Relaxed structures: P-3m1 NiTe2(0001) on Pm-3m TmTl(110)

6 cells of NiTe2(0001) on 4 of TmTl(110), with [11-20] along [001]; the film is strained by +4.9% and −3.7% in the plane and −0.1% along its normal. The learned potential PET-MAD placed the film on the substrate, for up to three pairs of terminations. DFT then relaxed up to 6 Å on each side of the interface, with the rest of the substrate held and the rest of the film rigid, and the same atoms of each slab alone.

The interface (18 Ni, 36 Te, 20 Tl and 20 Tm atoms), relaxed in r2SCAN+rVV10:
94
Lattice="3.7073 0 0 0 20.9719 0 0 0 40.32" pbc="T T F"
Tl 1.846 2.63 6.762
Tl 1.846 7.873 6.762
Tl 1.846 13.116 6.762
Tl 1.846 18.359 6.762
Tm 3.699 0.01 6.861
Tm 3.699 5.253 6.861
Tm 3.699 10.496 6.861
Tm 3.699 15.739 6.861
Tl 1.852 0.009 9.568
Tm 3.704 2.627 9.588
Tl 1.852 5.252 9.568
Tm 3.704 7.87 9.588
Tl 1.852 10.495 9.568
Tm 3.704 13.113 9.588
Tl 1.852 15.738 9.568
Tm 3.704 18.356 9.588
Tm 0 0 12.266
Tl 1.854 2.622 12.266
Tm 0 5.243 12.266
Tl 1.854 7.865 12.266
Tm 0 10.486 12.266
Tl 1.854 13.107 12.266
Tm 0 15.729 12.266
Tl 1.854 18.35 12.266
Tm 0.099 7.896 14.835
Tm 3.62 18.374 14.837
Tm 0.018 2.573 14.914
Tl 1.95 5.218 14.923
Tm 3.685 13.072 14.933
Tl 1.766 15.709 14.955
Tl 1.79 0.002 15.071
Tl 1.928 10.492 15.076
Tl 1.928 2.706 17.422
Tl 2.266 8.037 17.404
Tl 1.76 13.257 17.444
Tl 1.465 18.569 17.398
Tm 0.369 5.445 17.727
Tm 3.307 16.021 17.818
Tm 0.597 10.451 18.25
Tm 3.204 20.945 18.292
Te 2.297 4.872 19.956
Te 1.338 15.303 20.053
Te 2.59 11.718 20.24
Te 3.051 18.537 20.199
Te 1.23 1.214 20.294
Te 0.749 8.132 20.255
Ni 2.616 6.982 21.612
Ni 0.801 10.437 21.612
Ni 1.183 17.458 21.64
Ni 3.032 20.904 21.628
Ni 2.737 13.903 21.726
Ni 1.154 3.402 21.768
Te 0.786 5.728 22.883
Te 2.68 9.26 22.913
Te 3.021 16.219 22.915
Te 1.159 19.727 22.915
Te 3.048 2.271 23.035
Te 0.823 12.736 23.011
Te 1.013 0.78 25.599
Te 2.867 4.275 25.599
Te 1.013 7.77 25.599
Te 2.867 11.266 25.599
Te 1.013 14.761 25.599
Te 2.867 18.256 25.599
Ni 1.013 3.069 26.9
Ni 2.866 6.564 26.9
Ni 1.013 10.06 26.9
Ni 2.866 13.555 26.9
Ni 1.013 17.05 26.9
Ni 2.866 20.546 26.9
Te 2.868 1.86 28.197
Te 1.014 5.356 28.197
Te 2.868 8.851 28.197
Te 1.014 12.346 28.197
Te 2.868 15.842 28.197
Te 1.014 19.337 28.197
Te 1.009 0.524 30.908
Te 2.863 4.019 30.908
Te 1.009 7.515 30.908
Te 2.863 11.01 30.908
Te 1.009 14.505 30.908
Te 2.863 18.001 30.908
Ni 1.01 2.796 32.187
Ni 2.864 6.291 32.187
Ni 1.01 9.787 32.187
Ni 2.864 13.282 32.187
Ni 1.01 16.777 32.187
Ni 2.864 20.273 32.187
Te 2.865 1.57 33.506
Te 1.011 5.066 33.506
Te 2.865 8.561 33.506
Te 1.011 12.056 33.506
Te 2.865 15.552 33.506
Te 1.011 19.047 33.506

The strained slab of P-3m1 NiTe2(0001) alone (18 Ni and 36 Te atoms), relaxed in r2SCAN+rVV10:
54
Lattice="3.7073 0 0 0 20.9719 0 0 0 26.88" pbc="T T F"
Te 1.039 1.173 6.837
Te 2.893 4.668 6.837
Te 1.038 8.163 6.837
Te 2.892 11.658 6.837
Te 1.039 15.154 6.837
Te 2.892 18.649 6.837
Ni 1.039 3.452 8.144
Ni 2.892 6.947 8.144
Ni 1.039 10.443 8.145
Ni 2.893 13.938 8.145
Ni 1.039 17.433 8.144
Ni 2.893 20.929 8.144
Te 2.893 2.243 9.425
Te 1.039 5.738 9.424
Te 2.893 9.233 9.425
Te 1.039 12.729 9.425
Te 2.892 16.224 9.425
Te 1.039 19.719 9.425
Te 1.036 0.867 12.142
Te 2.89 4.362 12.142
Te 1.036 7.857 12.142
Te 2.89 11.353 12.142
Te 1.036 14.848 12.142
Te 2.89 18.343 12.142
Ni 1.036 3.156 13.442
Ni 2.89 6.651 13.442
Ni 1.036 10.147 13.442
Ni 2.89 13.642 13.442
Ni 1.036 17.137 13.442
Ni 2.89 20.633 13.442
Te 2.891 1.948 14.74
Te 1.038 5.443 14.74
Te 2.891 8.938 14.74
Te 1.038 12.433 14.74
Te 2.891 15.929 14.74
Te 1.038 19.424 14.74
Te 1.032 0.611 17.451
Te 2.886 4.106 17.451
Te 1.032 7.602 17.451
Te 2.886 11.097 17.451
Te 1.032 14.592 17.451
Te 2.886 18.088 17.451
Ni 1.033 2.883 18.73
Ni 2.887 6.378 18.73
Ni 1.033 9.874 18.73
Ni 2.887 13.369 18.73
Ni 1.033 16.864 18.73
Ni 2.887 20.36 18.73
Te 2.888 1.657 20.049
Te 1.034 5.153 20.049
Te 2.888 8.648 20.049
Te 1.034 12.143 20.049
Te 2.888 15.639 20.049
Te 1.034 19.134 20.049
